Relaxed structures from a DFT study of Al(CH3)2F adsorbed on Al-terminated Al3Ta(110)

They can include metastable forms and reference structures, such as a clean host or a free molecule. Learned potentials proposed many of the starting structures, and made any amorphous part.

A slab (Al67C2FH6Ta18), relaxed in rev-vdW-DF2 with the first 48 atoms held:
94
Lattice="10.8783 0 0 -2.7196 12.8247 0 0 0 25" pbc="T T F"
Al 1.36 2.138 6
Al 4.079 2.138 6
Al 6.799 2.138 6
Al 9.518 2.138 6
Al -1.36 6.412 6
Al 1.36 6.412 6
Al 4.079 6.412 6
Al 6.799 6.412 6
Al -1.36 10.687 6
Al 1.36 10.687 6
Al 4.079 10.687 6
Al 6.799 10.687 6
Al 0 0 7.36
Ta 2.72 0 7.36
Al 5.439 0 7.36
Ta 8.159 0 7.36
Ta 0 4.275 7.36
Al 2.72 4.275 7.36
Ta 5.439 4.275 7.36
Al 8.159 4.275 7.36
Al 0 8.55 7.36
Ta 2.72 8.55 7.36
Al 5.439 8.55 7.36
Ta 8.159 8.55 7.36
Al 1.36 2.138 8.72
Al 4.079 2.138 8.72
Al 6.799 2.138 8.72
Al 9.518 2.138 8.72
Al -1.36 6.412 8.72
Al 1.36 6.412 8.72
Al 4.079 6.412 8.72
Al 6.799 6.412 8.72
Al -1.36 10.687 8.72
Al 1.36 10.687 8.72
Al 4.079 10.687 8.72
Al 6.799 10.687 8.72
Ta 0 0 10.079
Al 2.72 0 10.079
Ta 5.439 0 10.079
Al 8.159 0 10.079
Al 0 4.275 10.079
Ta 2.72 4.275 10.079
Al 5.439 4.275 10.079
Ta 8.159 4.275 10.079
Ta 0 8.55 10.079
Al 2.72 8.55 10.079
Ta 5.439 8.55 10.079
Al 8.159 8.55 10.079
Al 1.357 2.135 11.412
Al 4.078 2.142 11.413
Al 6.798 2.142 11.419
Al 9.516 2.131 11.419
Al -1.361 6.412 11.383
Al 1.362 6.409 11.41
Al 4.083 6.41 11.4
Al 6.8 6.415 11.44
Al -1.362 10.685 11.383
Al 1.363 10.692 11.408
Al 4.084 10.693 11.392
Al 6.801 10.685 11.455
Ta 2.718 0.006 12.787
Ta -0.004 4.271 12.79
Ta 5.433 4.294 12.803
Ta 8.182 8.548 12.792
Ta 2.727 8.551 12.775
Ta 5.429 12.809 12.795
Al 5.431 0.016 12.998
Al 2.711 4.269 12.997
Al 8.15 4.292 13.046
Al 0.028 8.549 12.962
Al 5.451 8.56 12.971
Al 8.146 12.797 13.052
Al 1.354 2.135 14.049
Al -1.329 6.419 13.98
Al 1.362 6.413 14.048
Al 4.048 6.406 14.019
Al -1.317 10.689 13.977
Al 1.366 10.687 14.046
Al 4.047 10.698 13.999
Al 6.802 2.134 14.059
Al 9.51 2.129 14.058
Al 4.085 2.151 14.053
Al 6.76 6.424 14.166
Al 6.778 10.679 14.242
Al 7.954 8.642 15.56
F 6.843 7.173 15.91
C 6.744 10.333 16.395
H 5.949 11.097 16.373
H -0.9 7.737 16.898
C -1.604 8.577 17.023
H 6.268 9.51 16.964
H 7.551 10.76 17.011
H -0.998 9.496 17.086
H 8.773 8.443 17.996

A slab (Al67C2FH6Ta18), relaxed in rev-vdW-DF2 with the first 48 atoms held:
94
Lattice="10.8783 0 0 -2.7196 12.8247 0 0 0 25" pbc="T T F"
Al 1.36 2.138 6
Al 4.079 2.138 6
Al 6.799 2.138 6
Al 9.518 2.138 6
Al -1.36 6.412 6
Al 1.36 6.412 6
Al 4.079 6.412 6
Al 6.799 6.412 6
Al -1.36 10.687 6
Al 1.36 10.687 6
Al 4.079 10.687 6
Al 6.799 10.687 6
Al 0 0 7.36
Ta 2.72 0 7.36
Al 5.439 0 7.36
Ta 8.159 0 7.36
Ta 0 4.275 7.36
Al 2.72 4.275 7.36
Ta 5.439 4.275 7.36
Al 8.159 4.275 7.36
Al 0 8.55 7.36
Ta 2.72 8.55 7.36
Al 5.439 8.55 7.36
Ta 8.159 8.55 7.36
Al 1.36 2.138 8.72
Al 4.079 2.138 8.72
Al 6.799 2.138 8.72
Al 9.518 2.138 8.72
Al -1.36 6.412 8.72
Al 1.36 6.412 8.72
Al 4.079 6.412 8.72
Al 6.799 6.412 8.72
Al -1.36 10.687 8.72
Al 1.36 10.687 8.72
Al 4.079 10.687 8.72
Al 6.799 10.687 8.72
Ta 0 0 10.079
Al 2.72 0 10.079
Ta 5.439 0 10.079
Al 8.159 0 10.079
Al 0 4.275 10.079
Ta 2.72 4.275 10.079
Al 5.439 4.275 10.079
Ta 8.159 4.275 10.079
Ta 0 8.55 10.079
Al 2.72 8.55 10.079
Ta 5.439 8.55 10.079
Al 8.159 8.55 10.079
Al 1.36 2.141 11.414
Al 4.081 2.139 11.416
Al 6.797 2.134 11.401
Al 9.52 2.135 11.401
Al -1.359 6.408 11.412
Al 1.359 6.406 11.411
Al 4.08 6.415 11.414
Al 6.796 6.415 11.418
Al -1.362 10.684 11.395
Al 1.361 10.682 11.387
Al 4.082 10.693 11.436
Al 6.796 10.693 11.418
Ta 2.722 0.002 12.777
Ta -0.001 4.274 12.79
Ta 5.439 4.28 12.793
Ta 2.711 8.556 12.776
Ta 8.165 8.56 12.787
Ta 5.438 12.81 12.832
Al 2.72 4.277 13.012
Al 8.159 4.286 13.021
Al -0.001 8.526 12.979
Al 5.438 8.597 13.036
Al -2.708 12.811 12.978
Al 2.711 12.802 12.988
Al 6.785 2.147 14.018
Al 9.531 2.14 14.018
Al 1.363 6.42 14.048
Al 4.079 6.426 14.05
Al -1.315 10.67 14.011
Al 1.327 10.666 13.995
Al 1.363 2.134 14.054
Al 4.075 2.134 14.054
Al 6.799 6.426 14.054
Al 9.516 6.419 14.053
Al 6.895 10.665 14.113
Al 4.005 10.657 14.173
Al 5.345 12.393 15.63
F 6.762 11.196 15.903
H 3.684 9.751 16.276
C 3.946 10.822 16.345
H 3.04 11.348 16.686
H 8.823 1.537 17.118
C 8.018 0.784 17.176
H 7.066 1.34 17.23
H 4.679 10.837 17.172
H 8.139 0.243 18.128

A slab (Al67C2FH6Ta18), relaxed in rev-vdW-DF2 with the first 48 atoms held:
94
Lattice="10.8783 0 0 -2.7196 12.8247 0 0 0 25" pbc="T T F"
Al 1.36 2.138 6
Al 4.079 2.138 6
Al 6.799 2.138 6
Al 9.518 2.138 6
Al -1.36 6.412 6
Al 1.36 6.412 6
Al 4.079 6.412 6
Al 6.799 6.412 6
Al -1.36 10.687 6
Al 1.36 10.687 6
Al 4.079 10.687 6
Al 6.799 10.687 6
Al 0 0 7.36
Ta 2.72 0 7.36
Al 5.439 0 7.36
Ta 8.159 0 7.36
Ta 0 4.275 7.36
Al 2.72 4.275 7.36
Ta 5.439 4.275 7.36
Al 8.159 4.275 7.36
Al 0 8.55 7.36
Ta 2.72 8.55 7.36
Al 5.439 8.55 7.36
Ta 8.159 8.55 7.36
Al 1.36 2.138 8.72
Al 4.079 2.138 8.72
Al 6.799 2.138 8.72
Al 9.518 2.138 8.72
Al -1.36 6.412 8.72
Al 1.36 6.412 8.72
Al 4.079 6.412 8.72
Al 6.799 6.412 8.72
Al -1.36 10.687 8.72
Al 1.36 10.687 8.72
Al 4.079 10.687 8.72
Al 6.799 10.687 8.72
Ta 0 0 10.079
Al 2.72 0 10.079
Ta 5.439 0 10.079
Al 8.159 0 10.079
Al 0 4.275 10.079
Ta 2.72 4.275 10.079
Al 5.439 4.275 10.079
Ta 8.159 4.275 10.079
Ta 0 8.55 10.079
Al 2.72 8.55 10.079
Ta 5.439 8.55 10.079
Al 8.159 8.55 10.079
Al 4.074 2.131 11.392
Al 6.796 2.133 11.408
Al 9.52 2.139 11.383
Al -1.359 6.412 11.383
Al 1.359 6.41 11.44
Al 4.075 6.415 11.4
Al 6.797 6.416 11.41
Al -1.357 10.694 11.419
Al 1.361 10.683 11.419
Al 4.081 10.682 11.413
Al 6.801 10.69 11.412
Al 1.358 2.14 11.455
Ta 2.73 0.016 12.794
Ta -0.023 4.277 12.792
Ta 5.431 4.274 12.775
Ta 2.726 8.531 12.804
Ta 8.163 8.554 12.79
Ta 5.441 12.819 12.787
Al 2.708 4.264 12.971
Al 8.131 4.276 12.962
Al 0.009 8.532 13.046
Al 5.448 8.556 12.997
Al 2.728 12.809 12.998
Al 0.013 0.027 13.052
Al 4.112 2.127 13.999
Al 6.793 2.138 14.046
Al 9.476 2.135 13.977
Al 4.111 6.419 14.019
Al 6.797 6.411 14.048
Al 9.488 6.405 13.98
Al 6.805 10.69 14.049
Al -1.351 10.696 14.058
Al 1.357 10.691 14.059
Al 4.074 10.674 14.053
Al 1.381 2.145 14.241
Al 1.399 6.4 14.167
Al 0.208 4.18 15.561
F 1.318 5.65 15.91
H 2.207 1.719 16.368
C 1.419 2.491 16.394
H 9.08 5.104 16.914
H 0.612 2.07 17.014
H 1.905 3.31 16.96
C 9.766 4.247 17.024
H 9.139 3.34 17.069
H -0.611 4.35 18.001
